Crystal record: CuCdInS3 (Cm)

This crystal was modelled from CuCdAlS3 (Cm; itself a constructed crystal) by replacing Al by In.

Method
The geometry is from r2SCAN (VASP, 500 eV cutoff) under symmetry constraints. Single-point runs followed with the hybrid HSE06 (VASP).

Computing times, on virtual CPUs of a shared Intel Xeon server
Method | k-points | One run
r2SCAN (VASP) | 6×5×6 | 5.7 min on 2 CPUs
SCAN (VASP) | 6×5×6 | 17 min on 1 CPU
r2SCAN0 (VASP) | 4×3×4 | 2.9 min on 12 CPUs
HSE06 (VASP) | 4×3×4 | 4.4 min on 12 CPUs
One run is the wall time to compute the 6-atom cell from scratch, at fixed geometry with those k-points, plus any analysis of its bands, orbitals and charges, which differs between methods. Semilocal runs correct the energies, forces and stresses of HSE06 (VASP) for a coarse k-mesh, and a single run's time leaves them out.

The formation energy's elemental references include the S8 molecule. The thermal expansion is from quasi-harmonic theory to first order, for the perfect crystal. Against 74 measured crystals, r2SCAN's mean coefficient was typically 10% off, and one time in ten 30% or more. PBEsol's was no worse, at 9% and 21%. The phonons were computed in supercells, with k-meshes of their own. The learned potential's expansion is only a rough guide: typically 10% off PBEsol's, and at times a third or more. The HSE06 k-mesh is coarse, which can put its gap about 0.05 eV off.

Structure
data_CuCdInS3
_symmetry_space_group_name_H-M 'Cm'
_symmetry_Int_Tables_number 8
_cell_length_a 13.278
_cell_length_b 3.999
_cell_length_c 5.631
_cell_angle_alpha 90
_cell_angle_beta 115.07
_cell_angle_gamma 90
loop_
_atom_site_label
_atom_site_fract_x
_atom_site_fract_y
_atom_site_fract_z
In1 0.6568 0 0.6313
S1 0.1494 0 0.8961
S2 0.4978 0 0.2006
S3 0.8371 0 0.5996
Cu1 0.9944 0 0.995
Cd1 0.3343 0 0.3172

Stability
At 0 K, r2SCAN finds no imaginary vibration at the zone centre.

Properties
Property | r2SCAN | HSE06
Band gap (eV) | 0.27 | 1.13
Formation energy (eV/atom) | −0.682 | n/a
Volume per atom (Å³) | 22.57 | n/a
Mean linear thermal expansion coefficient at 300 K (10⁻⁶/K) | 6.87 | n/a

The r2SCAN gap is so narrow that the bands may be crossed or inverted. r2SCAN0 typically makes a semiconductor's gap 0.7 eV too wide. The hybrid r2SCAN0 in the program VASP disagrees on the band gap, giving 1.99 eV. SOGGA in the program VASP disagrees on the formation energy, giving −0.501 eV/atom.